Relaxed structures from a DFT study of SiCl4 adsorbed on hydroxylated monoclinic HfO2(-111), with 2.3 terminal OH, 2.3 bridging OH and 2.3 H2O per nm²

They can include metastable forms and reference structures, such as a clean host or a free molecule. Learned potentials proposed many of the starting structures, and made any amorphous part.

A slab (Cl4H24Hf36O84Si), relaxed in r2SCAN+rVV10 with the first 54 atoms held:
149
Lattice="11.8704 0 0 -4.9449 11.0328 0 0 0 32" pbc="T T F"
H 5.781 0.335 5.001
H 0.175 4.016 5.002
H 6.436 7.677 5
H 2.74 1.61 5.149
H 3.403 8.965 5.148
O 3.085 2.509 5.249
H 2.27 3.106 5.204
H 9.008 5.277 5.155
O -2.521 6.178 5.25
H 8.532 6.772 5.204
O 3.746 9.864 5.249
H 2.93 10.46 5.204
O 6.57 0.337 5.549
O 7.226 7.679 5.548
O 0.965 4.016 5.55
H 7.351 2.435 5.778
H 1.745 6.111 5.779
H -3.86 9.795 5.774
O 7.866 3.129 6.224
O 2.26 6.805 6.224
O -3.345 10.486 6.223
O 10.631 0.476 6.784
O 5.026 4.154 6.785
O -0.58 7.831 6.784
O 4.208 0.469 6.934
O -1.397 4.146 6.936
O 4.867 7.824 6.936
Hf 9.511 2.274 7.338
Hf 3.906 5.952 7.338
Hf -1.699 9.63 7.337
Hf 3.778 2.548 7.42
Hf -1.828 6.225 7.42
Hf 4.438 9.903 7.42
O 8.237 0.675 7.487
O 2.632 4.353 7.487
O -2.974 8.031 7.483
Hf 6.253 0.118 7.598
O 1.75 1.951 7.561
Hf 0.649 3.796 7.598
O 8.016 5.628 7.565
Hf 6.913 7.473 7.598
O 2.41 9.307 7.561
Hf 0.501 0.396 7.899
Hf 6.766 4.074 7.9
Hf 1.161 7.751 7.899
O 5.815 2.093 8.199
O 0.21 5.771 8.199
O 6.476 9.449 8.198
O -0.583 2.231 8.48
O 5.682 5.909 8.48
O 0.077 9.586 8.479
O 8.479 3.11 8.806
O 2.873 6.789 8.806
O -2.731 10.466 8.805
O 3.754 2.864 9.447
O -1.875 6.516 9.465
O 4.409 10.226 9.454
O 6.626 0.175 9.848
O 1.01 3.859 9.84
O 7.282 7.514 9.837
O 0.193 0.282 10.029
O 6.473 3.977 10.017
O 0.862 7.647 10.019
Hf 5.471 2 10.358
Hf -0.154 5.677 10.353
Hf 6.127 9.346 10.355
O 4.855 7.763 10.543
O 4.205 0.415 10.569
Hf -0.258 2.295 10.648
O -1.398 4.09 10.601
Hf 5.994 5.972 10.611
Hf 0.388 9.657 10.621
Hf 8.523 3.506 10.824
O 4.035 5.372 10.844
Hf 2.907 7.189 10.797
O -1.563 9.028 10.806
Hf -2.701 10.835 10.799
O 9.665 1.687 10.887
Hf 8.395 0.097 11.04
Hf 2.789 3.773 11.017
Hf -2.823 7.451 11.054
O 1.788 1.81 11.335
O 8.01 5.487 11.412
O 2.416 9.172 11.382
O 7.262 1.979 11.574
O 1.611 5.633 11.592
O -3.968 9.267 11.582
O 4.499 2.91 11.916
O 5.107 10.151 11.939
O -1.086 6.6 11.955
O 6.025 6.424 12.622
O 0.413 10.018 12.631
O -0.196 2.694 12.658
O 3.192 7.254 12.92
O -2.317 10.905 12.894
O 2.422 3.679 13.149
O 8.909 3.695 13.06
O 8.025 0.015 13.174
O -3.163 7.342 13.211
O 0.175 0.12 13.472
Hf 1.527 1.646 13.47
Hf 2.137 9.098 13.523
Hf 7.686 5.43 13.556
O 6.475 3.84 13.717
Hf 1.959 5.653 13.704
Hf 7.604 2.001 13.79
Hf -3.596 9.376 13.796
O 5.633 1.434 13.888
Hf 4.461 3.253 13.945
O 0.897 7.505 13.939
O -0.049 5.111 13.996
Hf -1.112 6.989 13.977
Hf 5.159 10.605 13.951
Hf 4.961 7.225 14.099
Hf -0.604 10.894 14.12
Hf -1.209 3.438 14.211
O 6.351 8.784 14.153
O 9.641 1.596 14.393
O 3.918 5.348 14.447
O -1.519 8.962 14.402
O 3.273 1.664 14.583
O 3.884 9 14.612
O 9.326 5.462 15
O 0.502 2.43 15.086
O 6.439 6.197 15.156
O 1.07 10.055 15.186
O -3.446 10.501 15.556
H 1.589 10.739 15.644
O 7.281 1.811 15.82
H 6.941 6.679 15.843
H 0.902 2.684 15.919
O 1.675 5.432 15.931
H 6.937 10.711 15.995
H 5.962 2.704 16.137
O 5.168 3.33 16.074
O 5.927 10.839 16.054
H 5.563 4.205 16.221
O -0.817 6.628 16.18
H 10.749 0.736 16.286
H 0.793 5.714 16.261
H -2.948 10.077 16.263
H 7.996 2.015 16.432
H 2.353 5.562 16.602
Si -2.311 5.775 16.729
Cl -3.427 7.72 16.703
Cl -1.21 3.74 16.818
H -0.633 7.369 16.773
Cl 7.794 4.695 17.389
Cl -1.658 6.139 18.766

A slab (Cl4H24Hf36O84Si), relaxed in r2SCAN+rVV10 with the first 54 atoms held:
149
Lattice="11.8704 0 0 -4.9449 11.0328 0 0 0 32" pbc="T T F"
H 5.781 0.335 5.001
H 0.175 4.016 5.002
H 6.436 7.677 5
H 2.74 1.61 5.149
H 3.403 8.965 5.148
O 3.085 2.509 5.249
H 2.27 3.106 5.204
H 9.008 5.277 5.155
O -2.521 6.178 5.25
H 8.532 6.772 5.204
O 3.746 9.864 5.249
H 2.93 10.46 5.204
O 6.57 0.337 5.549
O 7.226 7.679 5.548
O 0.965 4.016 5.55
H 7.351 2.435 5.778
H 1.745 6.111 5.779
H -3.86 9.795 5.774
O 7.866 3.129 6.224
O 2.26 6.805 6.224
O -3.345 10.486 6.223
O 10.631 0.476 6.784
O 5.026 4.154 6.785
O -0.58 7.831 6.784
O 4.208 0.469 6.934
O -1.397 4.146 6.936
O 4.867 7.824 6.936
Hf 9.511 2.274 7.338
Hf 3.906 5.952 7.338
Hf -1.699 9.63 7.337
Hf 3.778 2.548 7.42
Hf -1.828 6.225 7.42
Hf 4.438 9.903 7.42
O 8.237 0.675 7.487
O 2.632 4.353 7.487
O -2.974 8.031 7.483
Hf 6.253 0.118 7.598
O 1.75 1.951 7.561
Hf 0.649 3.796 7.598
O 8.016 5.628 7.565
Hf 6.913 7.473 7.598
O 2.41 9.307 7.561
Hf 0.501 0.396 7.899
Hf 6.766 4.074 7.9
Hf 1.161 7.751 7.899
O 5.815 2.093 8.199
O 0.21 5.771 8.199
O 6.476 9.449 8.198
O -0.583 2.231 8.48
O 5.682 5.909 8.48
O 0.077 9.586 8.479
O 8.479 3.11 8.806
O 2.873 6.789 8.806
O -2.731 10.466 8.805
O 3.754 2.867 9.449
O 4.407 10.227 9.448
O -1.876 6.5 9.456
O 1.013 3.847 9.834
O 7.27 7.512 9.832
O 6.628 0.182 9.855
O 0.191 0.282 10.025
O 6.47 3.981 10.012
O 0.856 7.639 10.016
Hf -0.128 5.664 10.334
Hf 6.116 9.34 10.345
Hf 5.468 2.006 10.352
O 4.209 0.408 10.55
O -1.386 4.088 10.617
Hf 5.98 5.973 10.642
O 4.846 7.755 10.558
Hf 0.387 9.654 10.614
Hf -0.25 2.287 10.656
Hf 8.531 3.522 10.803
Hf 2.897 7.164 10.817
O -1.564 9.018 10.797
Hf -2.696 10.836 10.793
O 9.671 1.698 10.898
O 4.032 5.362 10.855
Hf 8.392 0.108 11.036
Hf 2.779 3.77 11.037
Hf -2.84 7.452 11.015
O 1.797 1.798 11.333
O 8.012 5.484 11.399
O 2.413 9.158 11.368
O 7.283 2.014 11.566
O 1.597 5.62 11.595
O -3.973 9.27 11.565
O 4.488 2.874 11.914
O -1.085 6.597 11.922
O 5.104 10.148 11.919
O 0.398 10.013 12.626
O -0.152 2.699 12.671
O 6.031 6.431 12.658
O -2.288 10.883 12.883
O 3.182 7.254 12.976
O 7.987 0.014 13.134
O 2.399 3.652 13.155
O 8.966 3.824 13.206
O -3.156 7.35 13.153
O 0.185 0.111 13.435
Hf 1.569 1.624 13.477
Hf 7.652 5.476 13.546
Hf 2.14 9.1 13.495
O 6.483 3.843 13.633
Hf 7.615 2.026 13.775
Hf 1.975 5.622 13.808
Hf -3.607 9.379 13.761
O 5.681 1.407 13.948
Hf 4.482 3.246 13.932
Hf -1.086 6.997 13.866
O 0.859 7.517 13.858
Hf 5.163 10.599 13.91
Hf -0.588 10.876 14.132
O 9.651 1.55 14.232
O -0.142 5.155 14.165
Hf 4.909 7.224 14.214
O 6.368 8.758 14.198
Hf -1.15 3.346 14.254
O 4.015 5.26 14.263
O -1.565 8.933 14.466
O 3.311 1.629 14.581
O 3.88 9.075 14.581
O 0.626 2.498 15.083
O -2.585 5.853 15.203
O 6.495 6.142 15.2
O 1.071 10.004 15.192
O -3.461 10.556 15.509
H 1.597 10.663 15.667
O 7.417 2.079 15.813
O 2.035 5.743 15.855
H 6.806 6.708 15.917
H 0.841 2.447 16.016
H 6.894 10.776 15.988
O 5.888 10.875 16.044
H 6.082 2.888 16.121
O 5.209 3.403 16.056
H 5.449 4.335 16.177
H -2.882 10.216 16.197
H 10.662 0.752 16.342
H 8.201 2.269 16.349
H 1.218 5.882 16.341
H 3.279 6.475 16.28
O 4.137 7.056 16.318
H 3.854 7.935 16.6
Cl 10.305 3.126 16.766
Si -2.704 6.143 16.782
Cl 8.246 7.976 17.083
Cl -0.852 6.417 17.592
Cl 7.954 4.947 17.884

A slab (Cl4H24Hf36O84Si), relaxed in r2SCAN+rVV10 with the first 54 atoms held:
149
Lattice="11.8704 0 0 -4.9449 11.0328 0 0 0 32" pbc="T T F"
H 5.781 0.335 5.001
H 0.175 4.016 5.002
H 6.436 7.677 5
H 2.74 1.61 5.149
H 3.403 8.965 5.148
O 3.085 2.509 5.249
H 2.27 3.106 5.204
H 9.008 5.277 5.155
O -2.521 6.178 5.25
H 8.532 6.772 5.204
O 3.746 9.864 5.249
H 2.93 10.46 5.204
O 6.57 0.337 5.549
O 7.226 7.679 5.548
O 0.965 4.016 5.55
H 7.351 2.435 5.778
H 1.745 6.111 5.779
H -3.86 9.795 5.774
O 7.866 3.129 6.224
O 2.26 6.805 6.224
O -3.345 10.486 6.223
O 10.631 0.476 6.784
O 5.026 4.154 6.785
O -0.58 7.831 6.784
O 4.208 0.469 6.934
O -1.397 4.146 6.936
O 4.867 7.824 6.936
Hf 9.511 2.274 7.338
Hf 3.906 5.952 7.338
Hf -1.699 9.63 7.337
Hf 3.778 2.548 7.42
Hf -1.828 6.225 7.42
Hf 4.438 9.903 7.42
O 8.237 0.675 7.487
O 2.632 4.353 7.487
O -2.974 8.031 7.483
Hf 6.253 0.118 7.598
O 1.75 1.951 7.561
Hf 0.649 3.796 7.598
O 8.016 5.628 7.565
Hf 6.913 7.473 7.598
O 2.41 9.307 7.561
Hf 0.501 0.396 7.899
Hf 6.766 4.074 7.9
Hf 1.161 7.751 7.899
O 5.815 2.093 8.199
O 0.21 5.771 8.199
O 6.476 9.449 8.198
O -0.583 2.231 8.48
O 5.682 5.909 8.48
O 0.077 9.586 8.479
O 8.479 3.11 8.806
O 2.873 6.789 8.806
O -2.731 10.466 8.805
O 3.743 2.853 9.454
O -1.872 6.515 9.461
O 4.402 10.21 9.451
O 6.624 0.181 9.85
O 1.013 3.844 9.831
O 7.274 7.506 9.837
O 0.195 0.284 10.017
O 6.468 3.973 10.019
O 0.861 7.641 10.021
Hf -0.137 5.671 10.348
Hf 5.465 2.002 10.36
Hf 6.12 9.34 10.355
O 4.204 0.412 10.582
Hf -0.259 2.285 10.607
O -1.389 4.087 10.601
Hf 5.987 5.972 10.643
O 4.859 7.761 10.601
Hf 0.395 9.649 10.611
Hf 8.523 3.508 10.814
O 4.03 5.362 10.824
Hf 2.903 7.164 10.821
O -1.561 9.019 10.807
Hf -2.698 10.826 10.799
O 9.66 1.696 10.855
Hf 8.399 0.105 11.032
Hf 2.78 3.777 11.034
Hf -2.83 7.444 11.038
O 1.767 1.798 11.354
O 8.014 5.48 11.395
O 2.434 9.16 11.378
O 7.264 1.992 11.588
O 1.613 5.615 11.585
O -3.976 9.269 11.558
O 4.494 2.922 11.92
O -1.093 6.573 11.946
O 5.154 10.237 11.922
O -0.232 2.655 12.642
O 0.413 10 12.605
O 6.018 6.332 12.67
O -2.362 10.887 12.907
O 3.214 7.238 12.982
O 8.04 0.02 13.142
O 8.914 3.704 13.062
O 2.371 3.638 13.172
O -3.167 7.317 13.196
Hf 1.525 1.646 13.481
Hf 7.658 5.421 13.537
Hf 2.135 9.088 13.513
O 0.202 0.125 13.664
O 5.618 1.391 13.818
Hf 7.587 1.97 13.805
Hf 2.003 5.622 13.801
O 0.882 7.497 13.827
Hf -3.622 9.336 13.787
Hf 4.463 3.208 13.947
O 6.505 3.785 13.86
Hf -1.074 6.992 13.929
O 6.277 8.762 13.994
Hf 5.137 10.589 13.951
Hf -1.193 3.397 14.14
O -0.053 5.095 14.086
Hf -0.599 10.854 14.095
Hf 4.936 7.216 14.227
O 4.048 5.207 14.288
O -1.55 8.952 14.345
O 9.624 1.617 14.474
O 3.236 1.593 14.601
O 3.863 9.064 14.613
O 9.387 5.508 15.033
O 6.655 6.333 15.147
O 0.449 2.457 15.171
O 1.056 10.028 15.151
H 1.571 10.766 15.559
O 7.191 1.382 15.775
H 0.962 2.973 15.803
O -3.68 9.797 15.785
O 2.066 5.71 15.854
H 6.624 5.966 16.036
O 5.059 2.975 16.135
H 6.782 10.3 16.132
O 5.845 10.712 16.1
H 5.85 2.357 16.153
H 10.94 0.623 16.251
H 1.261 5.989 16.312
H 3.308 6.408 16.257
O 4.193 6.965 16.316
H 7.934 1.454 16.382
H -3.105 9.351 16.413
H 5.366 3.787 16.553
Cl -0.702 7.092 16.591
Si -2.409 5.531 16.682
H 3.953 7.825 16.681
Cl 7.871 4.065 16.971
Cl -1 4.123 17.354
Cl 8.46 6.896 17.886

A slab (Cl4H24Hf36O84Si), relaxed in r2SCAN+rVV10 with the first 54 atoms held:
149
Lattice="11.8704 0 0 -4.9449 11.0328 0 0 0 32" pbc="T T F"
H 5.781 0.335 5.001
H 0.175 4.016 5.002
H 6.436 7.677 5
H 2.74 1.61 5.149
H 3.403 8.965 5.148
O 3.085 2.509 5.249
H 2.27 3.106 5.204
H 9.008 5.277 5.155
O -2.521 6.178 5.25
H 8.532 6.772 5.204
O 3.746 9.864 5.249
H 2.93 10.46 5.204
O 6.57 0.337 5.549
O 7.226 7.679 5.548
O 0.965 4.016 5.55
H 7.351 2.435 5.778
H 1.745 6.111 5.779
H -3.86 9.795 5.774
O 7.866 3.129 6.224
O 2.26 6.805 6.224
O -3.345 10.486 6.223
O 10.631 0.476 6.784
O 5.026 4.154 6.785
O -0.58 7.831 6.784
O 4.208 0.469 6.934
O -1.397 4.146 6.936
O 4.867 7.824 6.936
Hf 9.511 2.274 7.338
Hf 3.906 5.952 7.338
Hf -1.699 9.63 7.337
Hf 3.778 2.548 7.42
Hf -1.828 6.225 7.42
Hf 4.438 9.903 7.42
O 8.237 0.675 7.487
O 2.632 4.353 7.487
O -2.974 8.031 7.483
Hf 6.253 0.118 7.598
O 1.75 1.951 7.561
Hf 0.649 3.796 7.598
O 8.016 5.628 7.565
Hf 6.913 7.473 7.598
O 2.41 9.307 7.561
Hf 0.501 0.396 7.899
Hf 6.766 4.074 7.9
Hf 1.161 7.751 7.899
O 5.815 2.093 8.199
O 0.21 5.771 8.199
O 6.476 9.449 8.198
O -0.583 2.231 8.48
O 5.682 5.909 8.48
O 0.077 9.586 8.479
O 8.479 3.11 8.806
O 2.873 6.789 8.806
O -2.731 10.466 8.805
O 3.734 2.837 9.461
O -1.863 6.534 9.451
O 4.404 10.209 9.454
O 6.618 0.167 9.831
O 1.009 3.829 9.837
O 7.284 7.537 9.85
O 0.203 0.295 10.018
O 6.466 3.964 10.022
O 0.854 7.64 10.018
Hf 5.469 1.993 10.348
Hf -0.146 5.663 10.355
Hf 6.125 9.358 10.36
O 4.216 0.41 10.6
Hf -0.279 2.295 10.643
O -1.406 4.084 10.601
Hf 6 5.972 10.612
O 4.864 7.768 10.582
Hf 0.402 9.64 10.607
O 9.636 1.685 10.825
Hf 8.508 3.486 10.821
O 4.044 5.342 10.807
Hf 2.907 7.149 10.799
Hf -2.688 10.863 10.814
O -1.551 9.052 10.855
Hf 8.385 0.1 11.034
Hf 2.775 3.767 11.038
Hf -2.811 7.461 11.032
O 1.748 1.803 11.395
O 8.039 5.483 11.378
O 2.427 9.154 11.354
O 7.218 1.938 11.585
O 1.629 5.592 11.558
O -3.946 9.347 11.589
O 4.512 2.894 11.946
O -1.112 6.559 11.922
O 5.154 10.277 11.92
O 6.019 6.324 12.605
O 0.428 10.013 12.642
O -0.246 2.655 12.671
O 3.243 7.211 12.907
O 8.819 3.561 12.982
O 2.649 0.028 13.061
O -3.171 7.376 13.143
O 2.438 3.64 13.196
O 3.032 10.994 13.172
Hf 1.393 1.744 13.537
Hf 7.74 5.412 13.513
Hf 2.185 9.003 13.481
O 0.862 7.482 13.662
Hf 7.609 1.946 13.8
O 6.487 3.82 13.825
Hf 1.983 5.659 13.786
O 6.278 8.747 13.819
Hf -3.623 9.326 13.805
O 0.239 0.108 13.86
Hf 4.532 3.315 13.929
Hf 5.123 10.563 13.947
O 0.012 5.086 13.996
Hf -1.129 6.913 13.952
O 5.554 1.418 14.087
Hf 5.006 7.177 14.095
Hf -0.533 10.755 14.139
Hf -1.329 3.539 14.227
O 9.653 1.53 14.288
O 4.056 5.275 14.344
O -1.586 8.974 14.472
O -2.402 5.387 14.614
O 3.896 8.949 14.601
O 3.125 1.828 15.032
O 0.392 2.656 15.147
O 6.66 6.351 15.151
O 1.107 9.813 15.171
H 7.176 7.089 15.558
O 1.927 6.122 15.783
O 7.852 8.732 15.774
H 1.62 10.33 15.803
O 7.672 2.041 15.854
H 0.362 2.3 16.04
H 0.519 6.63 16.132
O -0.417 7.042 16.099
O 5.718 10.329 16.137
H -0.266 7.987 16.244
H 6.508 9.71 16.153
H 6.869 2.324 16.311
H 8.912 2.735 16.256
O 9.801 3.288 16.316
H 2.506 5.682 16.411
H -3.275 8.804 16.381
H 10.973 0.109 16.554
Cl 4.9 3.419 16.59
Si 3.199 1.851 16.681
H 9.563 4.148 16.683
Cl 1.614 0.378 16.963
Cl 4.611 0.453 17.362
Cl 2.19 3.212 17.883

A slab (Cl4H24Hf36O84Si), relaxed in r2SCAN+rVV10 with the first 54 atoms held:
149
Lattice="11.8704 0 0 -4.9449 11.0328 0 0 0 32" pbc="T T F"
H 5.781 0.335 5.001
H 0.175 4.016 5.002
H 6.436 7.677 5
H 2.74 1.61 5.149
H 3.403 8.965 5.148
O 3.085 2.509 5.249
H 2.27 3.106 5.204
H 9.008 5.277 5.155
O -2.521 6.178 5.25
H 8.532 6.772 5.204
O 3.746 9.864 5.249
H 2.93 10.46 5.204
O 6.57 0.337 5.549
O 7.226 7.679 5.548
O 0.965 4.016 5.55
H 7.351 2.435 5.778
H 1.745 6.111 5.779
H -3.86 9.795 5.774
O 7.866 3.129 6.224
O 2.26 6.805 6.224
O -3.345 10.486 6.223
O 10.631 0.476 6.784
O 5.026 4.154 6.785
O -0.58 7.831 6.784
O 4.208 0.469 6.934
O -1.397 4.146 6.936
O 4.867 7.824 6.936
Hf 9.511 2.274 7.338
Hf 3.906 5.952 7.338
Hf -1.699 9.63 7.337
Hf 3.778 2.548 7.42
Hf -1.828 6.225 7.42
Hf 4.438 9.903 7.42
O 8.237 0.675 7.487
O 2.632 4.353 7.487
O -2.974 8.031 7.483
Hf 6.253 0.118 7.598
O 1.75 1.951 7.561
Hf 0.649 3.796 7.598
O 8.016 5.628 7.565
Hf 6.913 7.473 7.598
O 2.41 9.307 7.561
Hf 0.501 0.396 7.899
Hf 6.766 4.074 7.9
Hf 1.161 7.751 7.899
O 5.815 2.093 8.199
O 0.21 5.771 8.199
O 6.476 9.449 8.198
O -0.583 2.231 8.48
O 5.682 5.909 8.48
O 0.077 9.586 8.479
O 8.479 3.11 8.806
O 2.873 6.789 8.806
O -2.731 10.466 8.805
O 3.752 2.857 9.465
O -1.864 6.537 9.454
O 4.398 10.212 9.461
O 6.628 0.184 9.85
O 1.017 3.838 9.841
O 7.279 7.523 9.834
O 0.199 0.3 10.022
O 6.473 3.96 10.034
O 0.861 7.651 10.015
Hf 5.467 1.992 10.365
Hf -0.143 5.675 10.352
Hf 6.118 9.352 10.357
O 4.199 0.414 10.554
Hf -0.274 2.304 10.643
O -1.405 4.099 10.586
Hf 6.008 5.97 10.621
O 4.865 7.762 10.583
Hf 0.388 9.659 10.607
O 9.639 1.69 10.824
Hf 8.512 3.497 10.817
O 4.055 5.341 10.842
Hf 2.909 7.153 10.796
O -1.558 9.054 10.837
Hf -2.708 10.856 10.807
Hf 2.783 3.764 11.042
Hf -2.823 7.47 11.032
Hf 8.398 0.105 11.054
O 1.755 1.813 11.399
O 8.045 5.496 11.39
O 2.424 9.154 11.368
O 7.24 1.941 11.644
O 1.629 5.615 11.562
O -3.98 9.312 11.56
O -1.078 6.623 11.921
O 5.154 10.254 11.945
O 4.486 2.821 11.971
O 6.052 6.372 12.617
O 0.455 10.11 12.618
O -0.251 2.689 12.652
O 8.854 3.593 12.942
O 3.229 7.227 12.909
O -2.36 10.928 12.932
O 2.438 3.684 13.184
O -3.166 7.395 13.161
O 3.056 11.015 13.199
Hf 1.459 1.726 13.531
Hf 7.753 5.391 13.531
Hf 2.175 9.047 13.466
O 6.456 3.827 13.68
O 0.244 0.142 13.845
Hf 7.646 1.995 13.809
Hf 1.988 5.644 13.782
Hf -3.611 9.343 13.795
O 0.015 5.093 13.898
Hf -1.107 6.953 13.933
O 0.915 7.509 13.872
O 6.29 8.761 13.93
Hf 4.488 3.255 13.977
Hf 5.128 10.576 13.984
Hf 4.996 7.191 14.08
Hf -0.615 10.886 14.089
O 5.723 1.435 14.245
Hf -1.309 3.537 14.164
O 9.694 1.553 14.283
O 4.036 5.312 14.422
O -1.553 9.032 14.464
O 3.238 1.646 14.622
O -2.336 5.438 14.568
O 3.869 8.946 14.615
O 0.378 2.664 15.213
O 6.612 6.294 15.204
O 0.991 9.889 15.211
H 0.901 3.349 15.663
H 7.132 6.961 15.682
H 0.697 9.119 15.718
O 1.693 5.427 15.844
O -3.897 9.088 15.849
H 2.078 10.751 15.795
Cl 8.272 3.34 16.026
O 7.757 0.354 16.11
H 5.604 4.405 16.146
O 5.81 10.502 16.141
O 5.064 3.595 16.181
H 0.428 6.29 16.166
O -0.426 6.852 16.151
H 6.665 9.959 16.175
H 10.99 0.364 16.421
H 2.484 5.444 16.391
H -3.102 9.142 16.386
H 5.638 2.927 16.587
H -1.067 6.382 16.696
Si 7.8 0.371 17.718
Cl 6.157 1.365 18.446
Cl 2.718 9.489 18.407
Cl 9.454 1.227 18.504

A slab (Cl4H24Hf36O84Si), relaxed in r2SCAN+rVV10 with the first 54 atoms held:
149
Lattice="11.8704 0 0 -4.9449 11.0328 0 0 0 32" pbc="T T F"
H 5.781 0.335 5.001
H 0.175 4.016 5.002
H 6.436 7.677 5
H 2.74 1.61 5.149
H 3.403 8.965 5.148
O 3.085 2.509 5.249
H 2.27 3.106 5.204
H 9.008 5.277 5.155
O -2.521 6.178 5.25
H 8.532 6.772 5.204
O 3.746 9.864 5.249
H 2.93 10.46 5.204
O 6.57 0.337 5.549
O 7.226 7.679 5.548
O 0.965 4.016 5.55
H 7.351 2.435 5.778
H 1.745 6.111 5.779
H -3.86 9.795 5.774
O 7.866 3.129 6.224
O 2.26 6.805 6.224
O -3.345 10.486 6.223
O 10.631 0.476 6.784
O 5.026 4.154 6.785
O -0.58 7.831 6.784
O 4.208 0.469 6.934
O -1.397 4.146 6.936
O 4.867 7.824 6.936
Hf 9.511 2.274 7.338
Hf 3.906 5.952 7.338
Hf -1.699 9.63 7.337
Hf 3.778 2.548 7.42
Hf -1.828 6.225 7.42
Hf 4.438 9.903 7.42
O 8.237 0.675 7.487
O 2.632 4.353 7.487
O -2.974 8.031 7.483
Hf 6.253 0.118 7.598
O 1.75 1.951 7.561
Hf 0.649 3.796 7.598
O 8.016 5.628 7.565
Hf 6.913 7.473 7.598
O 2.41 9.307 7.561
Hf 0.501 0.396 7.899
Hf 6.766 4.074 7.9
Hf 1.161 7.751 7.899
O 5.815 2.093 8.199
O 0.21 5.771 8.199
O 6.476 9.449 8.198
O -0.583 2.231 8.48
O 5.682 5.909 8.48
O 0.077 9.586 8.479
O 8.479 3.11 8.806
O 2.873 6.789 8.806
O -2.731 10.466 8.805
O 3.732 2.852 9.46
O -1.868 6.503 9.451
O 4.399 10.185 9.457
O 6.615 0.162 9.837
O 1.007 3.831 9.847
O 7.28 7.518 9.842
O 0.204 0.291 10.021
O 6.468 3.971 10.024
O 0.864 7.648 10.02
Hf 6.127 9.338 10.338
Hf 5.449 2.006 10.359
Hf -0.131 5.665 10.352
O 4.196 0.417 10.584
O -1.39 4.084 10.644
O 4.868 7.768 10.611
Hf 0.388 9.647 10.608
Hf -0.274 2.293 10.654
Hf 5.995 5.97 10.656
O 9.638 1.672 10.788
Hf 8.516 3.478 10.814
O 4.043 5.359 10.821
Hf 2.909 7.157 10.817
O -1.575 9.042 10.805
Hf -2.703 10.857 10.798
Hf 8.386 0.102 11.017
Hf -2.809 7.446 11.015
Hf 2.786 3.777 11.052
O 1.746 1.812 11.402
O 8.047 5.463 11.391
O 2.434 9.161 11.388
O 7.224 1.945 11.558
O 1.633 5.613 11.563
O -3.989 9.302 11.589
O 4.505 2.918 11.948
O -1.082 6.605 11.909
O 5.208 10.284 11.923
O 0.406 10.028 12.61
O -0.334 2.535 12.708
O 6.027 6.325 12.665
O -2.396 10.893 12.913
O 8.863 3.483 12.992
O 3.241 7.211 12.966
O 8.089 0.039 13.141
O -3.165 7.367 13.13
O 2.405 3.662 13.186
Hf 1.462 1.69 13.536
Hf 7.739 5.366 13.508
Hf 2.122 9.066 13.494
Hf -3.614 9.307 13.73
Hf 7.532 1.961 13.761
Hf 2.009 5.645 13.807
O 0.884 7.513 13.759
O 5.601 1.399 13.887
O 6.502 3.793 13.877
O 0.016 5.108 13.915
Hf -1.128 6.941 13.929
Hf 5.173 10.52 13.919
O 0.26 0.076 13.999
Hf 4.456 3.224 14.006
O 6.276 8.749 13.966
Hf -0.633 10.863 14.09
Hf -1.246 3.588 14.211
Hf 4.953 7.162 14.215
O 4.041 5.233 14.419
O -2.364 5.385 14.546
O -1.611 9.009 14.469
O 3.872 9.037 14.547
O 3.209 1.593 14.614
O 9.602 1.574 14.727
O 0.467 2.658 15.137
O 6.768 6.328 15.152
O 1.026 9.991 15.172
H 7.525 7.668 15.74
H 1.545 10.66 15.652
O 7.447 1.502 15.796
O 1.724 5.69 15.84
O 8.043 8.523 15.833
H 0.917 3.078 15.877
H 6.634 5.83 16.007
O -0.454 7.025 16.094
O 5.064 3.008 16.151
H 0.399 6.464 16.154
H -0.146 7.935 16.216
H 5.839 2.418 16.258
H -3.004 8.315 16.291
Si 8.962 1.494 16.397
H 2.495 5.814 16.403
O 4.444 7.247 16.375
Cl 5.302 10.753 16.635
H 5.28 3.806 16.711
Cl 9.862 3.442 16.763
H 4.365 8.128 16.762
H 4.935 6.622 17.018
Cl 5.992 5.298 17.82
Cl 8.403 1.331 18.435
